Relaxed structures from a DFT study of these cases:
- perovskite BaTiO3 with 1 Ti for Ba and 1 Ba vacancy in 8 formula units; lowest arrangement found, stress-free
- rutile TiO2; stress-free

They can include metastable forms, forms that only their symmetry keeps from distorting, and reference structures, such as a clean host or a free molecule. Many lattices were held, and may come from another functional. Learned potentials proposed many of the starting structures, and made any amorphous part.

A crystal, started in the perovskite structure (Ba2Ti3O8), relaxed in PBEsol with the lattice free:
{"group": "Pm", "cell": {"a": 7.721, "b": 7.696, "c": 8.677, "beta": 91.75}, "sites": [["Ba", "1a", 0.5101, 0, 0.5199], ["Ba", "1a", 0.9979, 0, 0.0009], ["Ba", "1a", 0.9987, 0, 0.5188], ["Ba", "1b", 0.0007, 0.5, 0.5425], ["Ba", "1b", 0.4955, 0.5, 0.0022], ["Ba", "1b", 0.5102, 0.5, 0.5174], ["O", "1a", 0.2608, 0, 0.7115], ["O", "1a", 0.2622, 0, 0.243], ["O", "1a", 0.7024, 0, 0.1962], ["O", "1a", 0.7623, 0, 0.7437], ["O", "1b", 0.2539, 0.5, 0.2267], ["O", "1b", 0.2652, 0.5, 0.7598], ["O", "1b", 0.7254, 0.5, 0.2398], ["O", "1b", 0.7564, 0.5, 0.7375], ["O", "2c", 0.0135, 0.2421, 0.7511], ["O", "2c", 0.2487, 0.2628, 0.4702], ["O", "2c", 0.3028, 0.1833, 0.9797], ["O", "2c", 0.4864, 0.2269, 0.2235], ["O", "2c", 0.5109, 0.2536, 0.7289], ["O", "2c", 0.7437, 0.2537, 0.9885], ["O", "2c", 0.7525, 0.2412, 0.4532], ["O", "2c", 0.9963, 0.2292, 0.2356], ["Ti", "1a", 0.4579, 0, 0.1207], ["Ti", "2c", 0.235, 0.263, 0.2672], ["Ti", "2c", 0.2639, 0.239, 0.7785], ["Ti", "2c", 0.753, 0.2561, 0.2474], ["Ti", "2c", 0.7537, 0.2511, 0.787]]}

A crystal, started in the perovskite structure (Ba2Ti3O8), relaxed in r2SCAN+rVV10 with the lattice free:
{"group": "Pm", "cell": {"a": 7.745, "b": 7.723, "c": 8.67, "beta": 91.52}, "sites": [["Ba", "1a", 0.5086, 0, 0.5193], ["Ba", "1a", 0.9978, 0, 0.9999], ["Ba", "1a", 0.9996, 0, 0.5167], ["Ba", "1b", 0.0002, 0.5, 0.5388], ["Ba", "1b", 0.4969, 0.5, 0.0007], ["Ba", "1b", 0.5088, 0.5, 0.5154], ["O", "1a", 0.2589, 0, 0.7155], ["O", "1a", 0.2641, 0, 0.2421], ["O", "1a", 0.7051, 0, 0.1987], ["O", "1a", 0.7609, 0, 0.7435], ["O", "1b", 0.2553, 0.5, 0.2263], ["O", "1b", 0.2634, 0.5, 0.7602], ["O", "1b", 0.7275, 0.5, 0.2399], ["O", "1b", 0.7548, 0.5, 0.7389], ["O", "2c", 0.0122, 0.2428, 0.7516], ["O", "2c", 0.249, 0.2616, 0.4674], ["O", "2c", 0.3001, 0.1874, 0.9827], ["O", "2c", 0.4886, 0.2257, 0.224], ["O", "2c", 0.5094, 0.2536, 0.7308], ["O", "2c", 0.7429, 0.2519, 0.9886], ["O", "2c", 0.7528, 0.2421, 0.4533], ["O", "2c", 0.9971, 0.2308, 0.2352], ["Ti", "1a", 0.4616, 0, 0.1216], ["Ti", "2c", 0.2356, 0.263, 0.2641], ["Ti", "2c", 0.263, 0.2398, 0.7804], ["Ti", "2c", 0.7535, 0.2509, 0.7868], ["Ti", "2c", 0.7543, 0.2566, 0.2473]]}

A crystal, started in the perovskite structure (Ba2Ti3O8), relaxed in LDA with the lattice free:
{"group": "Pm", "cell": {"a": 7.693, "b": 7.673, "c": 8.371, "beta": 91.48}, "sites": [["Ba", "1a", 0.5098, 0, 0.5184], ["Ba", "1a", 0.9981, 0, 0.9982], ["Ba", "1a", 0.9996, 0, 0.5131], ["Ba", "1b", 0.4985, 0.5, 0.9984], ["Ba", "1b", 0.5087, 0.5, 0.5119], ["Ba", "1b", 0.9992, 0.5, 0.533], ["O", "1a", 0.258, 0, 0.7141], ["O", "1a", 0.2647, 0, 0.2484], ["O", "1a", 0.7029, 0, 0.199], ["O", "1a", 0.7617, 0, 0.7431], ["O", "1b", 0.2554, 0.5, 0.2268], ["O", "1b", 0.2626, 0.5, 0.7579], ["O", "1b", 0.7272, 0.5, 0.2427], ["O", "1b", 0.7548, 0.5, 0.736], ["O", "2c", 0.0119, 0.2433, 0.7489], ["O", "2c", 0.2499, 0.2621, 0.4749], ["O", "2c", 0.2987, 0.1857, 0.9851], ["O", "2c", 0.4891, 0.2269, 0.2263], ["O", "2c", 0.5094, 0.2543, 0.7306], ["O", "2c", 0.7451, 0.2541, 0.9906], ["O", "2c", 0.753, 0.2415, 0.4607], ["O", "2c", 0.9975, 0.2295, 0.2375], ["Ti", "1a", 0.4586, 0, 0.1198], ["Ti", "2c", 0.2366, 0.2624, 0.2639], ["Ti", "2c", 0.2615, 0.2412, 0.7745], ["Ti", "2c", 0.7533, 0.2559, 0.2464], ["Ti", "2c", 0.7542, 0.2513, 0.7812]]}

A crystal, started in the rutile structure (TiO2), relaxed in PBEsol with the lattice free:
{"group": "I2_12_12_1", "cell": {"a": 6.496, "b": 6.496, "c": 11.757}, "sites": [["O", "4a", 0.0541, 0.5, 0.25], ["O", "4a", 0.0551, 0.5, 0.75], ["O", "8d", 0.0545, 0.4999, 0.5003], ["O", "8d", 0.2499, 0.1951, 0.1249], ["O", "8d", 0.2499, 0.1958, 0.3748], ["Ti", "4a", 0.2426, 0, 0.75], ["Ti", "4b", 0.25, 0.0074, 0.5], ["Ti", "8d", 0.2449, 0.4946, 0.125]]}

A crystal, started in the rutile structure (TiO2), relaxed in r2SCAN+rVV10 with the lattice free:
{"group": "P4_2/mnm", "cell": {"a": 4.584, "c": 2.951}, "sites": [["O", "4g", 0.1956, 0.8044, 0], ["Ti", "2b", 0, 0, 0.5]]}

A crystal, started in the rutile structure (TiO2), relaxed in LDA with the lattice free:
{"group": "P4_2/mnm", "cell": {"a": 4.552, "c": 2.919}, "sites": [["O", "4g", 0.196, 0.804, 0], ["Ti", "2b", 0, 0, 0.5]]}
